Relaxed structures: Ni2Si on InAs(110)

The contact is strained to fit the semiconductor's face, in one or more orientations, and the learned potential PET-MAD chose the terminations. DFT then relaxed each cell, with the semiconductor's middle held.

A periodic cell with two interfaces (As26In27Ni42Si18), relaxed in r2SCAN:
113
Lattice="0 6.1079 0 -8.6379 0 0 -3.2668 1.6444 40.2834" pbc="T T T"
As -6.478 1.527 1.08
As -2.159 1.527 1.08
In -8.638 6.108 1.08
In -4.319 6.108 1.08
In -6.478 3.054 3.239
In -2.16 3.054 3.239
As -8.638 4.581 3.239
As -4.319 4.581 3.239
As -6.478 1.527 5.399
As -2.16 1.527 5.399
In -8.638 6.108 5.399
In -4.319 6.108 5.399
In -2.205 3.131 7.519
As -8.617 4.545 7.508
In -6.436 3.046 7.552
As -4.348 4.649 7.622
In -8.619 6.191 9.543
As -2.196 1.494 9.584
As -6.468 1.606 9.746
In -4.369 6.086 9.893
As -8.478 5.019 11.896
In -2.255 2.414 11.998
In -6.891 2.829 12.097
As -3.947 4.987 12.395
Ni -1.72 4.741 13.309
Ni -7.681 0.597 13.381
Ni -4.515 2.881 13.352
Ni -3.274 0.696 13.852
Ni -9.017 2.715 13.903
Ni -5.968 4.878 13.854
Si -5.506 0.938 14.094
Si -8.202 4.775 14.557
Si -2.481 2.694 14.675
Ni -6.762 2.692 14.823
Ni -9.608 6.662 14.937
Ni -3.729 4.632 14.956
Ni -4.378 2.173 15.779
Ni -1.375 4.313 15.831
Ni -7.079 6.372 15.78
Si -5.572 4.112 16.129
Si -8.472 2.062 16.16
Si -2.737 6.169 16.193
Ni -2.023 2.113 16.891
Ni -7.753 4.152 16.853
Ni -4.885 6.135 16.896
Ni -6.348 2.112 17.447
Ni -3.468 4.116 17.505
Ni -9.189 6.194 17.471
Si -4.152 2.03 18.091
Si -9.902 4.12 18.114
Si -7.003 6.127 18.094
Ni -8.597 2.259 18.482
Ni -5.728 4.266 18.49
Ni -2.813 6.314 18.513
Ni -2.365 2.599 19.387
Ni -8.114 4.63 19.398
Ni -5.235 6.647 19.407
Si -6.83 2.771 19.783
Si -3.93 4.804 19.763
Si -9.688 6.879 19.808
Ni -4.643 2.724 20.387
Ni -1.73 4.789 20.401
Ni -7.495 6.796 20.41
Ni -8.955 2.743 21.046
Ni -6.068 4.76 21.018
Ni -3.172 6.834 21.059
Si -2.498 2.808 21.674
Si -8.241 4.806 21.725
Si -5.383 6.838 21.72
Ni -3.801 4.652 22.046
Ni -6.733 2.573 22.09
Ni -9.506 6.679 22.113
Ni -4.31 2.314 22.896
Ni -10.023 4.262 22.963
Ni -7.146 6.295 23.016
Si -5.638 4.183 23.319
Si -2.676 6.117 23.358
Si -8.47 2.042 23.558
Ni -2.061 2.095 23.953
Ni -7.78 4.128 24.001
Ni -4.858 6.229 23.993
Ni -6.349 2.134 24.565
Ni -3.468 4.234 24.551
Ni -9.272 6.133 24.594
As -4.114 2.119 25.259
In -9.648 3.753 25.747
As -7.388 6.599 25.91
In -5.758 4.466 26.14
In -2.769 6.065 26.301
As -9.69 3.138 28.342
In -7.527 1.607 28.38
In -3.241 1.644 28.503
As -5.406 3.194 28.474
In -9.729 4.729 30.497
In -5.427 4.691 30.622
As -7.565 6.223 30.562
As -3.268 6.214 30.64
In -7.597 1.645 32.721
As -9.733 3.199 32.688
In -3.238 1.664 32.754
As -5.422 3.149 32.757
In -9.745 4.698 34.885
In -5.426 4.698 34.885
As -7.586 6.225 34.885
As -3.267 6.225 34.885
In -7.586 1.644 37.044
In -3.267 1.644 37.044
As -9.745 3.171 37.044
As -5.426 3.171 37.044
In -9.745 4.698 39.204
In -5.426 4.698 39.204
As -7.586 6.225 39.204
As -3.267 6.225 39.204

A periodic cell with two interfaces (As40In39Ni63Si30), relaxed in r2SCAN:
172
Lattice="4.319 6.1079 0 -8.6379 6.1079 0 3.2142 -0.7013 40.9608" pbc="T T T"
In -4.319 6.108 1.08
In 0 6.108 1.08
In 4.319 6.108 1.08
As -6.478 7.635 1.08
As -2.16 7.635 1.08
As 2.159 7.635 1.08
In -2.159 3.054 3.239
In 2.16 3.054 3.239
As -4.319 4.581 3.239
As 0 4.581 3.239
In -2.159 9.162 3.239
As -4.319 10.689 3.239
In -4.319 6.108 5.399
In 0 6.108 5.399
In 4.319 6.108 5.399
As -6.478 7.635 5.399
As -2.16 7.635 5.399
As 2.159 7.635 5.399
In 2.148 3.074 7.55
As -4.338 4.539 7.502
In -2.145 3.054 7.558
As -0.002 4.61 7.572
In -2.175 9.121 7.598
As -4.307 10.682 7.557
In -4.372 6.102 9.61
In 4.359 6.1 9.708
In 0.003 6.179 9.707
As 2.217 7.627 9.711
As -6.479 7.675 9.73
As -2.228 7.586 9.772
As -4.463 4.25 11.44
In -2.122 3.147 11.801
In 2.142 3.188 11.822
As 0 4.714 11.896
As -4.241 10.679 11.877
In -2.267 8.837 12.137
In -4.92 4.718 13.94
In 4.757 5.927 14.08
As -3.059 6.9 14.123
As 2.088 8.118 14.21
In 0.448 5.837 14.281
As 2.036 2.259 14.359
Ni -1.923 8.672 14.935
Ni -0.186 1.897 15.441
Ni -3.09 3.796 15.524
Ni -6.055 6.26 15.572
Ni -4.408 8.193 15.689
Ni -1.647 6.142 15.921
Ni 1.331 3.999 15.994
Si -0.164 8.067 16.211
Si -3.143 10.123 16.182
Si 2.675 5.872 16.282
Si -0.933 3.967 16.388
Si -3.869 6.058 16.61
Ni -0.913 10.211 16.774
Si 2.086 2.01 16.88
Ni 4.83 6.053 16.921
Ni 2.073 8.04 16.856
Ni 0.46 5.994 17.302
Ni -2.47 8.044 17.349
Ni 3.447 3.867 17.382
Ni 0.094 2.453 17.887
Ni -2.725 4.457 17.853
Ni -5.702 6.342 17.988
Ni 2.924 6.364 18.543
Ni 0.061 8.407 18.456
Ni -2.858 10.392 18.502
Si 1.524 4.379 18.567
Si -1.366 6.44 18.583
Si -4.231 8.434 18.713
Si 0.804 0.299 19.142
Si -2.045 2.396 19.061
Si -4.952 4.371 19.062
Ni 2.2 2.277 19.282
Ni -0.669 4.358 19.252
Ni -3.553 6.351 19.252
Ni 3.661 4.376 19.837
Ni 0.798 6.424 19.812
Ni -2.047 8.44 19.823
Ni -0.219 1.932 20.321
Ni -3.101 3.963 20.306
Ni -5.965 5.971 20.375
Ni 1.271 4.035 20.882
Ni -1.599 6.063 20.882
Ni -4.496 8.074 20.954
Si -3.092 10.056 21.045
Si 2.649 5.996 21.08
Si -0.207 8.02 21.084
Si -0.923 3.97 21.51
Si -3.798 5.983 21.535
Si 1.936 1.94 21.561
Ni 4.857 6.058 21.673
Ni 1.994 8.106 21.678
Ni -0.873 10.122 21.679
Ni 3.359 3.939 22.257
Ni 0.49 5.971 22.267
Ni -2.371 7.988 22.269
Ni 0.057 2.332 22.759
Ni -2.777 4.361 22.76
Ni -5.674 6.433 22.789
Ni 0.03 8.417 23.327
Ni -2.805 10.412 23.282
Ni 2.917 6.366 23.353
Si -4.219 8.474 23.527
Si 1.557 4.439 23.569
Si -1.306 6.465 23.595
Ni -3.52 6.359 24.043
Si 5.129 6.361 23.966
Si 2.21 8.439 24.002
Si -0.64 10.515 23.991
Ni 2.176 2.308 24.108
Ni -0.673 4.319 24.081
Ni 3.769 4.391 24.653
Ni 0.81 6.502 24.725
Ni -2.062 8.482 24.735
Ni -0.224 1.849 25.16
Ni -3.068 3.987 25.23
Ni -5.956 6.116 25.224
Ni -4.488 8.06 25.733
Ni 1.172 3.988 25.767
Ni -1.579 6.01 25.849
Si 2.668 5.963 25.994
Si -0.297 7.997 26.222
Si -3.216 9.917 26.226
Si -3.785 5.915 26.297
Ni -0.968 10.133 26.335
Si -1.024 3.851 26.375
Si 1.929 1.889 26.479
Ni 4.86 5.956 26.458
Ni 1.935 8.072 26.546
Ni 3.267 3.94 27.011
Ni 0.566 6.022 27.199
Ni -2.403 8.062 27.23
Ni -0.103 2.073 27.605
Ni -5.307 6.606 27.727
As 1.22 3.947 28.25
As 1.874 7.284 28.772
In -1.41 10.339 28.768
In -1.217 5.682 28.963
As 1.414 0.898 29.067
In 3.69 5.308 29.128
As -3.446 7.035 29.093
As -1.059 3.997 31.13
In 1.161 8.454 31.118
In 1.138 2.494 31.222
As -1.122 9.808 31.304
As 3.331 3.955 31.38
In -3.333 8.346 31.388
As 1.087 0.894 33.372
In -5.459 5.391 33.385
In -1.045 5.382 33.377
As 1.084 6.977 33.358
In 3.253 5.489 33.478
As -3.255 6.824 33.497
In 1.055 2.353 35.562
As -1.105 3.88 35.562
As 3.214 3.88 35.562
In -3.264 8.461 35.562
In 1.055 8.461 35.562
As -1.105 9.988 35.562
As 1.055 0.826 37.722
In -5.424 5.407 37.722
In -1.105 5.407 37.722
In 3.214 5.407 37.722
As -3.264 6.934 37.722
As 1.055 6.934 37.722
In 1.055 2.353 39.881
As -1.105 3.88 39.881
As 3.214 3.88 39.881
In -3.264 8.461 39.881
In 1.055 8.461 39.881
As -1.105 9.988 39.881
